Relaxed crystal structures

B4Se3S3 (P63/m), relaxed in r2SCAN+rVV10:
{"group": "P6_3/m", "cell": {"a": 8.542, "c": 7.288}, "sites": [["B", "6h", 0.2233, 0.0614, 0.25], ["B", "2d", "2/3", "1/3", 0.25], ["S", "6h", 0.1807, 0.2462, 0.25], ["Se", "6h", 0.4649, 0.0856, 0.25]]}

B4Se5S (P21/m), relaxed in r2SCAN+rVV10:
{"group": "P2_1/m", "cell": {"a": 8.571, "b": 7.253, "c": 8.759, "beta": 119.19}, "sites": [["B", "2e", 0.3368, 0.25, 0.0918], ["B", "2e", 1.0471, 0.25, 0.1884], ["B", "2e", 0.9413, 0.25, 0.7891], ["B", "2e", 0.7778, 0.25, 0.3617], ["S", "2e", 0.2864, 0.25, 0.2669], ["Se", "2e", 0.8486, 0.25, 0.9535], ["Se", "2e", 0.1849, 0.25, 0.8372], ["Se", "2e", 0.5803, 0.25, 0.1229], ["Se", "2e", 1.0228, 0.25, 0.4016], ["Se", "2e", 0.7283, 0.25, 0.5562]]}

Pd2SeS3 (Cc), relaxed in r2SCAN+rVV10:
{"group": "Cc", "cell": {"a": 7.884, "b": 7.888, "c": 8.031, "beta": 97.94}, "sites": [["Pd", "4a", 0.7584, 0.6192, -0.0033], ["Pd", "4a", 0.75, 0.1208, 0], ["S", "4a", 0.8835, 0.876, -0.0708], ["S", "4a", 0.125, 0.8705, 0.0779], ["Se", "4a", 0.5204, 0.7646, 0.0907], ["S", "4a", 0.4915, 0.9817, -0.0911]]}

Pd2SeS3 (Cc), relaxed in optB86b-vdW:
{"group": "Cc", "cell": {"a": 7.901, "b": 7.913, "c": 7.915, "beta": 94.62}, "sites": [["Pd", "4a", 0.7584, 0.6211, -0.0033], ["Pd", "4a", 0.7487, 0.1232, -0.0006], ["S", "4a", 0.8869, 0.8785, -0.072], ["S", "4a", 0.1209, 0.8728, 0.0815], ["Se", "4a", 0.5143, 0.7669, 0.0932], ["S", "4a", 0.4957, 0.9843, -0.0963]]}

PdS2 (Cc), relaxed in r2SCAN+rVV10:
{"group": "Cc", "cell": {"a": 7.765, "b": 7.803, "c": 7.784, "beta": 95.81}, "sites": [["Pd", "4a", 0.7534, 0.6347, -0.0043], ["Pd", "4a", 0.7517, 0.1357, -0.0027], ["S", "4a", 0.8865, 0.8892, -0.0802], ["S", "4a", 0.1188, 0.884, 0.0818], ["S", "4a", 0.5132, 0.7775, 0.0748], ["S", "4a", 0.4931, 0.9913, -0.0888]]}

PdSeS (Cc), relaxed in r2SCAN+rVV10:
{"group": "Cc", "cell": {"a": 7.986, "b": 8.022, "c": 7.966, "beta": 96.15}, "sites": [["Pd", "4a", 0.762, 0.6303, -0.001], ["Pd", "4a", 0.7533, 0.125, 0.0022], ["S", "4a", 0.8829, 0.8835, -0.0746], ["Se", "4a", 0.1255, 0.8778, 0.0979], ["Se", "4a", 0.5189, 0.7698, 0.0892], ["S", "4a", 0.4969, 0.9924, -0.0839]]}

NiSeS (P213), relaxed in r2SCAN+rVV10:
{"group": "P2_13", "cell": {"a": 5.835}, "sites": [["Ni", "4a", -0.0101, -0.0101, -0.0101], ["S", "4a", 0.3916, 0.3916, 0.3916], ["Se", "4a", 0.6127, 0.6127, 0.6127]]}

PdSeS (Cc), relaxed in r2SCAN+rVV10:
{"group": "Cc", "cell": {"a": 8.001, "b": 8.026, "c": 8.19, "beta": 100.9}, "sites": [["Pd", "4a", 0.757, 0.63, -0.002], ["Pd", "4a", 0.7486, 0.1389, 0.0035], ["Se", "4a", 0.8767, 0.8911, -0.0857], ["S", "4a", 0.1336, 0.8861, 0.0835], ["Se", "4a", 0.5255, 0.7744, 0.0874], ["S", "4a", 0.4888, 0.9986, -0.0799]]}
